Relaxed crystal structures

LiNi2O4 (P2/m), relaxed in r2SCAN:
{"group": "P2/m", "cell": {"a": 4.965, "b": 2.775, "c": 5.064, "beta": 109.12}, "sites": [["Ni", "1a", 0, 0, 0], ["Ni", "1e", 0.5, 0.5, 0], ["Li", "1f", 0, 0.5, 0.5], ["O", "2m", 0.7421, 0, 0.1951], ["O", "2n", 0.2074, 0.5, 0.2164]]}

Ni2MnO4 (Cmmm), relaxed in r2SCAN:
{"group": "Cmmm", "cell": {"a": 5.906, "b": 8.241, "c": 2.878}, "sites": [["Mn", "2a", 0, 0, 0], ["Ni", "4f", 0.25, 0.25, 0.5], ["O", "4h", 0.2126, 0, 0.5], ["O", "4i", 0, 0.2293, 0]]}

Ni2CoO4 (Cmmm), relaxed in r2SCAN:
{"group": "Cmmm", "cell": {"a": 5.89, "b": 7.882, "c": 2.853}, "sites": [["Co", "2a", 0, 0, 0], ["Ni", "4f", 0.25, 0.25, 0.5], ["O", "4h", 0.2088, 0, 0.5], ["O", "4i", 0, 0.238, 0]]}

CuNi2O4 (Cmmm), relaxed in r2SCAN:
{"group": "Cmmm", "cell": {"a": 5.859, "b": 7.853, "c": 2.913}, "sites": [["Cu", "2a", 0, 0, 0], ["Ni", "4f", 0.25, 0.25, 0.5], ["O", "4h", 0.2202, 0, 0.5], ["O", "4i", 0, 0.2467, 0]]}

Ni2MnO4 (Cmmm), relaxed in HSE06:
{"group": "Cmmm", "cell": {"a": 5.951, "b": 8.289, "c": 2.876}, "sites": [["Mn", "2a", 0, 0, 0], ["Ni", "4f", 0.25, 0.25, 0.5], ["O", "4h", 0.2088, 0, 0.5], ["O", "4i", 0, 0.2267, 0]]}

MgNi2O4 (P2/m), relaxed in r2SCAN:
{"group": "P2/m", "cell": {"a": 5.03, "b": 2.869, "c": 5.07, "beta": 108.5}, "sites": [["Ni", "1a", 0, 0, 0], ["Ni", "1e", 0.5, 0.5, 0], ["Mg", "1f", 0, 0.5, 0.5], ["O", "2m", 0.7733, 0, 0.2288], ["O", "2n", 0.2107, 0.5, 0.2044]]}

CuNi2O4 (P2/m), relaxed in r2SCAN:
{"group": "P2/m", "cell": {"a": 5.047, "b": 2.814, "c": 5.41, "beta": 113.45}, "sites": [["Ni", "1a", 0, 0, 0], ["Ni", "1e", 0.5, 0.5, 0], ["Cu", "1f", 0, 0.5, 0.5], ["O", "2m", 0.8037, 0, 0.2316], ["O", "2n", 0.2398, 0.5, 0.1876]]}

Zn2NiO4 (Cmmm), relaxed in r2SCAN:
{"group": "Cmmm", "cell": {"a": 6.048, "b": 8.384, "c": 2.874}, "sites": [["Ni", "2a", 0, 0, 0], ["Zn", "4f", 0.25, 0.25, 0.5], ["O", "4h", 0.2018, 0, 0.5], ["O", "4i", 0, 0.2229, 0]]}

Ni2AlO4 (Cmmm), relaxed in r2SCAN:
{"group": "Cmmm", "cell": {"a": 5.906, "b": 7.759, "c": 2.861}, "sites": [["Al", "2a", 0, 0, 0], ["Ni", "4f", 0.25, 0.25, 0.5], ["O", "4h", 0.2107, 0, 0.5], ["O", "4i", 0, 0.2383, 0]]}

NaNi2O4 (Pm), relaxed in r2SCAN:
{"group": "Pm", "cell": {"a": 4.937, "b": 2.798, "c": 5.754, "beta": 107.15}, "sites": [["Ni", "1a", 0, 0, 0], ["Ni", "1b", 0.4957, 0.5, -0.0174], ["Na", "1b", 0.659, 0.5, 0.4919], ["O", "1a", 0.3905, 0, 0.1605], ["O", "1a", 0.6177, 0, 0.8183], ["O", "1b", 0.9169, 0.5, 0.1824], ["O", "1b", 0.0729, 0.5, 0.8122]]}
